Relaxed crystal structures

Li4Ba3Sn8 (C2/m), relaxed in r2SCAN:
{"group": "C2/m", "cell": {"a": 18.687, "b": 6.743, "c": 6.866, "beta": 98.22}, "sites": [["Li", "4g", 0, 0.2182, 0], ["Li", "4i", 0.2123, 0, 0.6264], ["Ba", "2c", 0, 0, 0.5], ["Ba", "4i", 0.3225, 0, 0.1912], ["Sn", "4i", 0.1286, 0, 0.9556], ["Sn", "4i", 0.4842, 0, 0.7009], ["Sn", "8j", 0.1496, 0.2684, 0.3011]]}

Li5Ba (P6/mmm), relaxed in r2SCAN:
{"group": "P6/mmm", "cell": {"a": 6.509, "c": 4.886}, "sites": [["Ba", "1a", 0, 0, 0], ["Li", "2c", "1/3", "2/3", 0], ["Li", "3g", 0.5, 0, 0.5]]}

Li4BaSr (F-43m), relaxed in r2SCAN:
{"group": "F-43m", "cell": {"a": 9.384}, "sites": [["Ba", "4a", 0, 0, 0], ["Sr", "4c", 0.25, 0.25, 0.25], ["Li", "16e", 0.6226, 0.6226, 0.6226]]}

Li4BaSr (P63mc), relaxed in r2SCAN:
{"group": "P6_3mc", "cell": {"a": 6.678, "c": 10.636}, "sites": [["Ba", "2b", "1/3", "2/3", 0.0625], ["Sr", "2b", "1/3", "2/3", 0.4444], ["Li", "2a", 0, 0, -0.0032], ["Li", "6c", 0.8384, 0.1616, 0.2532]]}

NaLi4Ba (F-43m), relaxed in r2SCAN:
{"group": "F-43m", "cell": {"a": 9.106}, "sites": [["Ba", "4a", 0, 0, 0], ["Na", "4c", 0.25, 0.25, 0.25], ["Li", "16e", 0.6228, 0.6228, 0.6228]]}

NaLi4Ba (P63mc), relaxed in r2SCAN:
{"group": "P6_3mc", "cell": {"a": 6.34, "c": 10.826}, "sites": [["Ba", "2b", "1/3", "2/3", 0.0625], ["Na", "2b", "1/3", "2/3", 0.4348], ["Li", "2a", 0, 0, -0.0091], ["Li", "6c", 0.8364, 0.1636, 0.2502]]}

Li7BaCa (R-3m), relaxed in r2SCAN:
{"group": "R-3m", "cell": {"a": 6.383, "c": 44.651}, "sites": [["Ba", "6c", 0, 0, 0.0554], ["Ca", "6c", 0, 0, 0.1518], ["Li", "3b", 0, 0, 0.5], ["Li", "6c", 0, 0, 0.2772], ["Li", "6c", 0, 0, 0.3893], ["Li", "9e", 0.5, 0, 0], ["Li", "18h", 0.5006, 0.4994, 0.112]]}
